Relaxed structures from a DFT study of a regular O atom near the interface of amorphous Al2O3 on amorphous InGa3Zn2O8

They can include metastable forms and reference structures, such as a clean host or a free molecule. Learned potentials proposed many of the starting structures, and made any amorphous part.

A reaction's end (Al52Ga30HIn10O158Zn20, charge +1), relaxed in r2SCAN:
271
Lattice="11 0 0 0 11 0 0 0 25.3497" pbc="T T T"
Ga 8.366 4.131 0.273
O 7.896 9.377 0.26
O 0.305 9.947 0.302
In 2.546 3.934 0.421
Zn 7.588 0.337 0.681
Zn 3.615 0.725 0.717
O 5.564 7.2 0.655
Ga 5.573 5.218 0.972
Ga 3.48 7.372 1.038
Ga 9.615 9.133 0.974
O 9.007 5.642 1.13
O 5.64 3.156 1.243
O 3.701 5.497 1.157
O 1.564 7.784 1.226
In 0.06 6.248 1.321
O 8.992 2.965 1.568
O 2.932 2.317 1.68
Zn 10.934 2.923 1.695
O 3.328 10.115 1.721
O 0.349 1.042 1.77
Zn 1.47 9.758 1.929
O 6.272 0.326 2.148
O 8.999 10.602 2.142
O 0.81 4.496 2.342
O 9.904 7.859 2.37
Ga 6.016 2.062 2.612
O 6.022 5.527 2.799
Zn 8.358 6.454 2.81
O 3.973 7.84 2.804
O 7.259 8.024 3.057
Ga 10.297 0.416 3.18
Zn 8.686 3.67 3.304
Ga 5.65 7.289 3.377
Ga 2.816 2.033 3.465
Ga 3.883 9.874 3.452
In 7.3 10.035 3.463
O 0.403 9.884 3.62
O 7.284 2.425 3.906
O 4.641 2.531 3.877
Zn 4.785 4.562 3.882
O 0.965 6.743 3.861
Ga 10.753 8.123 3.997
O 2.876 0.354 4.112
Ga 1.287 4.829 4.097
O 9.998 1.914 4.268
O 8.717 5.253 4.312
Zn 2.812 7.151 4.329
O 5.442 9.785 4.414
O 1.758 2.962 4.599
O 3.129 5.229 4.671
O 8.681 10.703 4.922
O 2.971 8.927 5.04
Ga 8.304 1.538 5.211
O 5.197 7.234 5.19
Zn 1.641 10.377 5.155
Ga 5.467 2.448 5.577
O 5.903 4.254 5.607
O 10.052 8.02 5.657
O 0.529 4.721 5.834
Zn 10.696 2.935 5.871
Ga 4.635 8.864 5.988
O 6.652 1.158 6.119
In 7.8 5.003 6.222
Zn 4.794 5.842 6.395
O 8.748 2.885 6.492
In 2.432 3.859 6.556
Zn 10.749 6.338 6.614
In 9.122 9.589 6.693
O 0.57 10.309 6.697
O 4.036 2.432 6.752
O 4.534 10.46 7.005
O 7.088 9.169 7.204
O 0.942 2.461 7.442
Ga 6.314 10.818 7.391
O 9.185 5.754 7.493
O 1.342 7.065 7.476
O 6.307 6.007 7.64
O 3.64 5.093 7.745
Zn 1.51 0.598 7.777
O 4.22 8.055 7.787
Ga 0.86 8.757 7.775
O 8.852 0.267 8.062
Ga 4.443 1.914 8.463
In 8.03 2.221 8.467
O 10.117 8.883 8.486
O 6.126 1.166 8.708
Zn 2.9 6.718 8.694
Ga 3.861 9.788 8.685
In 6.184 7.819 8.771
O 3.142 0.743 8.913
Ga 5.446 4.83 8.935
O 2.03 9.533 8.915
O 7.124 3.998 9.081
Ga 0.362 2.738 9.217
Zn 8.774 5.13 9.255
O 9.639 3.218 9.517
O 5.492 9.696 9.633
O 0.249 0.873 9.711
O 4.509 3.296 9.666
O 1.629 3.954 9.791
Ga 9.596 10.913 9.762
Ga 9.511 7.901 9.915
O 4.859 6.299 9.95
O 7.79 7.301 9.971
Zn 1.903 0.043 10.378
O 10.087 6.228 10.354
Zn 6.302 0.225 10.569
O 8.21 0.976 10.552
O 2.141 6.938 10.614
Ga 3.084 3.343 10.812
O 9.802 9.466 10.986
In 0.783 5.412 11.143
O 3.002 9.814 11.329
O 2.451 1.762 11.53
In 9.13 2.569 11.636
Zn 7.842 6.292 11.724
Ga 4.425 6.362 11.746
Ga 2.205 8.3 11.893
O 5.312 1.025 12.045
O 10.998 3.512 11.954
O 3.51 4.676 12.033
O 8.229 4.447 12.133
O 6.076 6.88 12.397
Zn 3.67 0.178 12.527
O 10.287 1.088 12.818
Ga 1.067 1.568 12.794
Ga 9.854 9.086 12.827
O 3.493 7.462 12.971
O 8.505 7.815 12.956
O 0.642 8.324 12.991
O 0.632 5.633 13.265
Ga 6.177 1.864 13.39
O 1.952 0.076 13.495
Ga 6.738 8.227 13.509
O 8.022 2.108 13.613
O 5.982 3.677 13.645
Al 0.06 4.043 13.666
Zn 4.099 4.12 13.751
Al 7.827 4.072 13.814
O 6.572 10.021 13.757
O 1.288 2.848 14.071
Al 0.715 7.044 14.259
O 9.721 10.015 14.407
Ga 9.449 0.935 14.566
O 9.557 4.019 14.581
O 7.509 5.585 14.776
Al 3.745 7.481 14.799
O 4.209 5.686 15.006
O 5.523 1.35 15.101
O 5.769 7.599 15.066
O 3.352 9.286 15.07
Al 1.993 10.467 15.121
O 2.097 6.773 15.267
O 10.348 7.276 15.311
Al 6.492 10.835 15.29
O 3.304 3.407 15.494
Al 5.886 5.765 15.592
Al 8.791 6.481 15.703
Al 1.469 2.486 15.84
O 8.091 0.345 15.893
O 10.561 1.881 15.887
Al 2.564 5.103 15.867
Al 9.958 8.99 15.905
O 2.319 0.931 16.042
O 0.678 9.658 16.046
O 0.864 4.26 16.124
O 8.284 8.205 16.065
Al 4.812 2.678 16.154
Al 9.893 3.566 16.375
O 5.854 4.102 16.455
O 5.751 9.803 16.491
Al 6.6 8.203 16.689
Al 4.08 9.365 16.692
O 8.174 2.856 16.912
O 9.049 5.177 16.914
O 4.102 7.655 17.005
O 6.729 6.358 17.143
Al 7.387 4.395 17.315
Al 8.073 1.201 17.45
O 2.702 5.292 17.61
O 4.388 1.935 17.66
O 2.961 10.178 17.672
O 1.617 2.512 17.803
Al 1.182 9.617 17.776
Al 2.756 1.012 17.921
Al 2.913 6.971 18.104
O 10.255 9.105 18.149
O 10.377 3.45 18.222
Al 1.24 4.33 18.216
O 1.462 7.95 18.224
O 6.635 0.616 18.295
O 6.905 8.529 18.418
O 9.428 0.795 18.517
O 0.971 0.19 18.607
Al 0.001 1.791 18.569
O 0.196 5.734 18.577
Al 9.55 5.045 18.946
Al 7.316 6.822 18.869
O 7.581 4.745 19.045
Al 10.814 7.433 18.954
O 9.051 6.848 19.089
Al 5.224 1.563 19.208
Al 6.475 10.081 19.298
Al 9.519 10.222 19.383
O 3.469 0.934 19.672
O 3.491 6.803 19.754
O 4.899 9.311 19.765
O 1.938 4.234 20.026
O 5.991 6.392 20.006
O 6.07 2.857 20.168
O 7.995 9.967 20.25
O 0.541 1.881 20.282
Al 6.237 4.632 20.435
Al 1.078 0.134 20.486
Al 4.892 7.732 20.54
O 5.763 0.433 20.563
O 2.218 9.727 20.607
O 9.867 4.729 20.687
O 0.246 7.499 20.687
Al 3.902 10.498 20.686
Al 2.982 5.462 20.77
O 10.509 10.336 20.806
Al 1.394 3.035 21.23
O 4.447 4.625 21.363
Al 0.13 5.828 21.539
Al 1.794 8.155 21.533
Al 6.693 1.68 21.563
O 6.56 8.117 21.767
O 7.274 5.045 21.911
O 1.896 6.264 21.91
O 3.728 8.171 21.882
Al 7.686 9.525 21.943
O 8.333 2.423 22.002
Al 8.906 4.296 22.126
O 2.781 2.439 22.244
O 1.114 0.392 22.282
O 0.542 4.019 22.398
O 3.997 10.902 22.507
Al 4.242 3.368 22.607
Al 10.711 10.232 22.628
O 7.025 0.032 22.701
Al 6.776 6.568 22.654
O 5.71 2.441 22.844
O 9.85 6.031 22.808
O 9.204 9.1 22.779
Al 2.575 0.826 23.056
O 0.905 8.839 23.055
O 5.127 6.472 23.361
Al 4.252 8.064 23.515
Al 8.833 1.839 23.624
Al 9.403 7.516 23.615
Al 5.453 10.889 23.569
H 4.805 5.651 23.77
O 10.099 0.61 23.92
O 9.354 3.675 23.941
O 7.692 7.189 24.024
Al 0.143 4.033 24.076
O 5.505 9.175 24.134
O 4.147 3.734 24.335
O 2.179 0.585 24.717
O 2.963 8.037 24.653
Al 5.833 2.704 24.779
Al 1.145 8.44 24.817
O 5.126 0.974 24.9
O 7.582 1.876 24.855
O 6.698 4.519 24.921
O 0.985 5.24 25.014
O 10.395 7.744 25.04
O 0.619 2.666 25.092
Al 6.688 8.215 25.121
Al 0.486 0.807 25.267

A reaction's end (Al52Ga30HIn10O158Zn20, charge +1), relaxed in r2SCAN:
271
Lattice="11 0 0 0 11 0 0 0 25.3497" pbc="T T T"
O 7.853 9.346 0.215
O 0.275 9.92 0.264
In 2.533 3.908 0.446
Ga 8.421 3.91 0.367
Zn 7.554 0.306 0.644
Zn 3.59 0.655 0.705
O 5.556 7.212 0.687
Ga 9.582 9.092 0.937
Ga 5.516 5.266 0.997
Ga 3.449 7.379 1.022
O 5.809 3.203 1.156
O 3.667 5.49 1.175
O 9.071 5.455 1.222
O 1.531 7.773 1.217
In 0.069 6.209 1.329
O 3.014 2.282 1.674
O 9.036 2.782 1.667
Zn 10.988 2.858 1.744
O 3.3 10.053 1.703
O 0.388 0.971 1.784
Zn 1.426 9.756 1.91
O 6.286 0.368 2.145
O 8.986 10.566 2.105
O 0.875 4.441 2.327
O 9.875 7.818 2.34
Ga 6.057 2.113 2.591
O 6.005 5.524 2.814
Zn 8.341 6.411 2.804
O 3.945 7.808 2.808
O 7.265 7.999 3.073
Ga 10.269 0.376 3.174
Zn 8.758 3.638 3.354
Ga 5.637 7.298 3.383
Ga 3.853 9.83 3.437
In 7.285 10.022 3.437
Ga 2.848 2.007 3.459
O 0.378 9.845 3.614
O 4.667 2.546 3.846
O 0.935 6.7 3.827
O 7.284 2.448 3.933
Zn 4.779 4.582 3.924
Ga 10.72 8.085 3.973
O 2.876 0.325 4.096
Ga 1.298 4.792 4.095
O 10.01 1.884 4.279
O 8.729 5.237 4.328
Zn 2.774 7.135 4.325
O 5.427 9.744 4.376
O 1.786 2.936 4.591
O 3.116 5.226 4.693
O 8.685 10.682 4.888
O 2.952 8.905 5.042
Zn 1.621 10.361 5.135
Ga 8.305 1.514 5.212
O 5.191 7.221 5.198
Ga 5.493 2.44 5.555
O 5.903 4.252 5.625
O 10.044 7.993 5.645
O 0.53 4.69 5.826
Zn 10.692 2.909 5.896
Ga 4.622 8.849 5.981
O 6.65 1.122 6.095
In 7.8 4.994 6.231
Zn 4.791 5.846 6.419
O 8.745 2.861 6.495
In 2.441 3.84 6.554
Zn 10.751 6.315 6.604
O 4.053 2.42 6.728
In 9.126 9.575 6.68
O 0.553 10.293 6.681
O 4.536 10.444 6.989
O 7.095 9.157 7.198
O 0.951 2.444 7.445
Ga 6.315 10.802 7.389
O 9.197 5.727 7.498
O 1.345 7.051 7.46
O 6.312 6.001 7.65
Zn 1.5 0.57 7.778
O 3.636 5.079 7.753
O 4.215 8.044 7.791
Ga 0.856 8.74 7.761
O 8.855 0.253 8.056
Ga 4.447 1.912 8.445
In 8.036 2.211 8.475
O 10.117 8.862 8.474
O 6.129 1.163 8.691
Zn 2.895 6.705 8.695
Ga 3.858 9.784 8.675
In 6.184 7.816 8.773
O 3.149 0.738 8.901
Ga 5.455 4.822 8.947
O 2.021 9.543 8.889
O 7.132 3.991 9.088
Ga 0.369 2.731 9.22
Zn 8.781 5.123 9.266
O 9.646 3.211 9.518
O 5.495 9.702 9.616
O 0.25 0.865 9.707
O 4.512 3.286 9.66
O 1.63 3.952 9.792
Ga 9.595 10.911 9.761
Ga 9.513 7.897 9.913
O 4.862 6.293 9.955
O 7.791 7.301 9.972
Zn 1.91 0.049 10.373
O 10.089 6.226 10.357
O 8.209 0.98 10.545
Zn 6.298 0.231 10.562
O 2.138 6.94 10.609
Ga 3.089 3.341 10.809
O 9.8 9.466 10.981
In 0.784 5.409 11.148
O 3.004 9.81 11.315
O 2.447 1.761 11.522
In 9.129 2.574 11.64
Zn 7.837 6.3 11.728
Ga 4.423 6.365 11.75
Ga 2.201 8.302 11.89
O 5.31 1.025 12.041
O 10.994 3.518 11.962
O 3.509 4.676 12.03
O 8.221 4.453 12.13
O 6.072 6.891 12.398
Zn 3.67 0.173 12.523
O 10.284 1.086 12.813
Ga 1.064 1.569 12.789
Ga 9.85 9.095 12.829
O 3.488 7.468 12.97
O 8.5 7.824 12.958
O 0.637 8.33 12.985
O 0.635 5.639 13.267
Ga 6.173 1.866 13.389
O 1.952 0.075 13.488
Ga 6.734 8.236 13.515
O 8.019 2.113 13.609
O 5.978 3.679 13.639
Al 0.063 4.05 13.678
Zn 4.095 4.126 13.751
Al 7.819 4.081 13.812
O 6.566 10.03 13.759
O 1.291 2.848 14.063
Al 0.711 7.054 14.258
O 9.715 10.021 14.411
Ga 9.444 0.94 14.566
O 9.549 4.032 14.577
O 7.499 5.595 14.777
Al 3.741 7.494 14.802
O 4.202 5.697 15
O 5.517 1.357 15.101
O 5.765 7.609 15.069
O 3.357 9.301 15.068
Al 1.995 10.477 15.119
O 2.092 6.789 15.266
O 10.343 7.286 15.309
Al 6.486 10.842 15.294
O 3.3 3.418 15.491
Al 5.877 5.778 15.596
Al 8.787 6.49 15.698
Al 1.466 2.499 15.833
O 8.084 0.358 15.894
O 10.554 1.895 15.879
Al 2.557 5.116 15.861
Al 9.957 8.998 15.915
O 2.315 0.945 16.036
O 0.68 9.667 16.041
O 0.857 4.274 16.097
O 8.279 8.21 16.07
Al 4.805 2.687 16.154
Al 9.88 3.577 16.37
O 5.845 4.113 16.451
O 5.751 9.808 16.496
Al 6.597 8.208 16.7
Al 4.078 9.376 16.696
O 8.163 2.872 16.912
O 9.036 5.19 16.913
O 4.09 7.665 16.998
O 6.709 6.367 17.154
Al 7.372 4.411 17.317
Al 8.059 1.217 17.45
O 2.691 5.303 17.604
O 4.383 1.949 17.662
O 2.955 10.196 17.665
O 1.613 2.531 17.794
Al 1.183 9.633 17.772
Al 2.752 1.029 17.918
Al 2.904 6.982 18.102
O 10.247 9.12 18.131
O 10.374 3.468 18.209
Al 1.23 4.348 18.216
O 1.458 7.967 18.226
O 6.622 0.627 18.293
O 6.895 8.532 18.431
O 9.427 0.821 18.502
O 0.959 0.206 18.599
Al 10.998 1.811 18.559
O 0.184 5.755 18.551
Al 9.543 5.064 18.932
Al 7.304 6.827 18.89
Al 10.806 7.448 18.949
O 7.562 4.766 19.045
O 9.043 6.863 19.089
Al 5.217 1.568 19.213
Al 6.463 10.09 19.3
Al 9.523 10.25 19.363
O 3.459 0.949 19.67
O 3.495 6.807 19.745
O 4.867 9.33 19.732
O 1.913 4.261 20.026
O 5.993 6.41 20.061
O 6.082 2.852 20.17
O 8.002 10.027 20.226
O 0.541 1.9 20.273
Al 1.064 0.155 20.481
Al 6.225 4.627 20.451
Al 4.871 7.764 20.544
O 5.758 0.433 20.57
O 2.189 9.746 20.589
O 9.875 4.734 20.665
O 0.245 7.501 20.68
Al 3.873 10.501 20.677
Al 2.991 5.47 20.769
O 10.499 10.35 20.801
Al 1.393 3.052 21.229
O 4.439 4.592 21.322
Al 0.139 5.824 21.524
Al 1.791 8.168 21.526
Al 6.674 1.694 21.565
O 6.587 8.209 21.69
O 7.284 5.056 21.905
O 1.896 6.265 21.908
O 3.692 8.219 21.866
Al 7.706 9.573 21.912
O 8.323 2.436 21.995
Al 8.913 4.325 22.113
O 1.1 0.416 22.282
O 2.778 2.495 22.267
O 0.51 4.006 22.401
Al 6.664 6.622 22.528
O 3.975 10.946 22.481
Al 10.708 10.231 22.621
O 7.022 0.051 22.722
Al 4.244 3.445 22.664
O 9.851 6.011 22.793
O 9.194 9.098 22.772
O 5.705 2.464 22.865
Al 2.565 0.867 23.046
O 0.886 8.839 23.043
O 5.146 6.435 23.297
Al 4.236 7.882 23.482
Al 5.418 10.79 23.523
Al 8.815 1.842 23.6
Al 9.38 7.497 23.576
O 10.07 0.608 23.917
O 9.349 3.657 23.967
O 7.66 7.123 23.976
Al 0.137 4.011 24.085
O 5.445 9.114 24.085
O 4.145 3.532 24.437
H 7.201 5.609 24.615
O 2.935 7.993 24.634
O 2.168 0.585 24.705
Al 5.723 2.523 24.761
Al 1.127 8.408 24.796
O 5.164 0.822 24.92
O 7.574 1.961 24.873
O 6.869 4.783 25.041
O 0.992 5.214 25.014
O 10.357 7.702 25.022
Al 6.628 8.19 25.05
O 0.596 2.642 25.117
Al 0.471 0.781 25.258

A reaction's end (Al52Ga30HIn10O158Zn20, charge +1), relaxed in HSE06:
271
Lattice="11 0 0 0 11 0 0 0 25.3497" pbc="T T T"
Ga 8.376 4.149 0.265
O 7.9 9.361 0.255
O 0.303 9.945 0.293
In 2.564 3.931 0.394
O 5.569 7.196 0.613
Zn 7.572 0.315 0.673
Zn 3.605 0.737 0.709
Ga 5.575 5.22 0.956
Ga 3.49 7.368 1.01
Ga 9.617 9.125 0.969
O 3.706 5.497 1.115
O 9.01 5.661 1.112
O 5.642 3.146 1.243
O 1.569 7.774 1.199
In 0.059 6.249 1.299
O 9.007 2.995 1.557
O 0.337 1.049 1.743
O 2.918 2.337 1.679
Zn 10.951 2.937 1.663
O 3.32 10.142 1.74
Zn 1.472 9.746 1.913
O 9.003 10.585 2.146
O 6.29 0.327 2.162
O 0.774 4.522 2.357
O 9.92 7.856 2.363
Ga 6.028 2.062 2.614
O 6.008 5.54 2.777
Zn 8.364 6.46 2.803
O 3.986 7.846 2.766
O 7.259 8.028 3.053
Ga 10.303 0.424 3.151
Zn 8.687 3.659 3.304
Ga 5.649 7.298 3.363
Ga 2.826 2.048 3.466
Ga 3.889 9.901 3.456
In 7.307 10.029 3.464
O 0.403 9.894 3.607
O 7.292 2.417 3.906
O 4.653 2.536 3.873
Zn 4.795 4.568 3.881
O 0.974 6.766 3.878
Ga 10.757 8.135 3.992
O 2.887 0.376 4.122
Ga 1.29 4.849 4.095
O 9.997 1.887 4.274
O 8.691 5.249 4.304
Zn 2.831 7.158 4.288
O 5.45 9.774 4.403
O 1.769 2.982 4.593
O 3.133 5.236 4.655
O 8.642 10.692 4.947
O 2.985 8.935 5.009
Zn 1.643 10.368 5.138
Ga 8.3 1.529 5.214
O 5.181 7.231 5.17
Ga 5.46 2.455 5.578
O 5.907 4.255 5.605
O 10.051 8.045 5.648
O 0.534 4.728 5.825
Zn 10.689 2.947 5.874
Ga 4.632 8.86 5.972
O 6.643 1.173 6.126
In 7.796 4.993 6.209
Zn 4.798 5.849 6.399
O 8.744 2.875 6.491
In 2.43 3.865 6.539
Zn 10.749 6.352 6.607
In 9.107 9.583 6.702
O 0.614 10.313 6.71
O 4.035 2.444 6.754
O 4.537 10.45 6.994
O 7.09 9.178 7.229
Ga 6.308 10.823 7.382
O 0.943 2.491 7.452
O 9.179 5.74 7.465
O 1.32 7.082 7.501
O 6.303 6.005 7.644
O 3.624 5.093 7.731
Zn 1.503 0.631 7.776
O 4.226 8.051 7.769
Ga 0.863 8.777 7.798
O 8.854 0.27 8.071
Ga 4.439 1.914 8.459
In 8.029 2.218 8.468
O 10.111 8.884 8.48
O 6.12 1.161 8.706
Zn 2.888 6.715 8.688
Ga 3.865 9.779 8.665
In 6.174 7.816 8.771
O 3.143 0.734 8.896
Ga 5.443 4.829 8.937
O 2.052 9.502 8.949
O 7.116 3.988 9.062
Ga 0.358 2.744 9.228
Zn 8.774 5.129 9.229
O 9.633 3.213 9.517
O 5.477 9.688 9.633
O 0.255 0.874 9.701
O 4.488 3.297 9.654
O 1.614 3.953 9.827
Ga 9.596 10.931 9.769
Ga 9.495 7.904 9.903
O 4.859 6.295 9.951
O 7.782 7.288 9.959
O 10.087 6.24 10.337
Zn 1.924 0.044 10.373
Zn 6.29 0.229 10.569
O 8.215 0.989 10.559
O 2.158 6.911 10.649
Ga 3.08 3.344 10.824
O 9.781 9.467 10.977
In 0.757 5.418 11.148
O 2.975 9.812 11.374
O 2.444 1.762 11.542
In 9.125 2.58 11.644
Zn 7.81 6.296 11.732
Ga 4.401 6.362 11.743
Ga 2.202 8.287 11.913
O 10.974 3.53 11.959
O 3.543 4.659 12.041
O 5.322 1.014 12.072
O 8.21 4.444 12.146
O 6.049 6.896 12.399
Zn 3.674 0.163 12.553
O 10.296 1.113 12.829
Ga 1.079 1.563 12.822
Ga 9.841 9.07 12.813
O 3.482 7.449 12.995
O 8.479 7.825 12.951
O 0.624 8.307 12.988
O 0.629 5.625 13.264
Ga 6.186 1.852 13.415
O 1.958 0.086 13.537
Ga 6.718 8.228 13.519
O 8.028 2.103 13.619
O 5.993 3.66 13.681
Al 0.049 4.04 13.668
Zn 4.119 4.129 13.767
Al 7.826 4.068 13.828
O 6.554 10.015 13.789
O 1.283 2.86 14.082
Al 0.711 7.03 14.257
O 9.714 10.019 14.38
Ga 9.446 0.945 14.563
O 9.554 4.024 14.592
O 7.506 5.58 14.794
Al 3.732 7.471 14.824
O 4.208 5.685 15.029
O 5.528 1.347 15.123
O 5.774 7.593 15.084
O 3.34 9.277 15.086
Al 1.989 10.465 15.155
O 2.085 6.753 15.271
O 10.332 7.271 15.291
Al 6.489 10.831 15.317
O 3.307 3.405 15.502
Al 5.886 5.765 15.611
Al 8.783 6.477 15.72
O 8.095 0.344 15.899
O 10.554 1.885 15.886
Al 1.458 2.489 15.851
Al 2.563 5.092 15.88
Al 9.952 8.987 15.853
O 2.305 0.937 16.061
O 0.863 4.256 16.143
O 8.293 8.208 16.079
O 0.653 9.657 16.058
Al 4.812 2.679 16.17
Al 9.894 3.564 16.384
O 5.854 4.104 16.477
O 5.745 9.793 16.511
Al 6.606 8.2 16.7
Al 4.072 9.352 16.704
O 8.178 2.856 16.921
O 9.052 5.175 16.925
O 4.086 7.643 16.999
O 6.74 6.359 17.151
Al 7.393 4.393 17.321
Al 8.082 1.201 17.453
O 2.695 5.287 17.619
O 4.386 1.929 17.669
O 2.939 10.171 17.661
O 1.612 2.511 17.815
Al 1.158 9.61 17.793
Al 2.749 1.006 17.928
Al 2.903 6.964 18.107
O 10.377 3.451 18.23
Al 1.232 4.329 18.219
O 1.461 7.944 18.232
O 10.275 9.104 18.205
O 6.643 0.615 18.296
O 6.901 8.517 18.429
O 9.436 0.799 18.52
O 0.972 0.192 18.617
Al 0.006 1.795 18.579
O 0.196 5.734 18.591
Al 7.32 6.813 18.879
O 7.577 4.747 19.049
Al 9.553 5.046 18.953
Al 10.813 7.434 18.971
O 9.052 6.841 19.097
Al 5.226 1.553 19.211
Al 6.479 10.08 19.299
Al 9.531 10.235 19.396
O 3.474 0.922 19.671
O 3.506 6.796 19.747
O 4.896 9.315 19.753
O 1.943 4.237 20.029
O 6.001 6.391 20.029
O 6.072 2.851 20.17
O 8.002 9.976 20.243
O 0.55 1.883 20.288
Al 6.241 4.625 20.441
Al 1.081 0.137 20.492
Al 4.895 7.738 20.53
O 5.771 0.429 20.561
O 2.212 9.726 20.608
O 9.87 4.726 20.691
O 0.246 7.494 20.699
Al 3.897 10.487 20.684
Al 2.992 5.462 20.767
O 10.508 10.356 20.821
Al 1.405 3.039 21.228
O 4.451 4.615 21.363
Al 0.141 5.819 21.537
Al 1.792 8.154 21.532
Al 6.699 1.679 21.559
O 6.568 8.142 21.745
O 7.281 5.048 21.908
O 1.907 6.269 21.902
O 3.731 8.184 21.868
Al 7.697 9.538 21.935
O 8.333 2.43 22.004
Al 8.909 4.3 22.128
O 2.786 2.439 22.243
O 1.121 0.392 22.284
O 0.554 4.027 22.392
O 4 10.906 22.5
Al 4.251 3.357 22.603
Al 6.784 6.59 22.61
Al 10.716 10.237 22.631
O 7.038 0.042 22.692
O 5.711 2.422 22.843
O 9.862 6.027 22.807
O 9.21 9.105 22.772
Al 2.581 0.826 23.051
O 0.906 8.841 23.051
O 5.139 6.494 23.323
Al 4.263 8.084 23.499
Al 8.83 1.839 23.62
Al 9.413 7.519 23.598
Al 5.462 10.908 23.552
H 4.83 5.677 23.739
O 10.101 0.613 23.91
O 9.358 3.675 23.936
O 7.698 7.194 23.988
Al 0.146 4.03 24.065
O 5.518 9.189 24.112
O 4.156 3.714 24.328
O 2.976 8.054 24.64
O 2.179 0.585 24.707
Al 5.842 2.697 24.783
Al 1.148 8.444 24.808
O 5.132 0.967 24.901
O 7.586 1.864 24.853
O 6.701 4.506 24.928
O 0.99 5.219 25.019
O 10.399 7.746 25.027
O 0.628 2.662 25.07
Al 6.694 8.211 25.088
Al 0.485 0.808 25.25
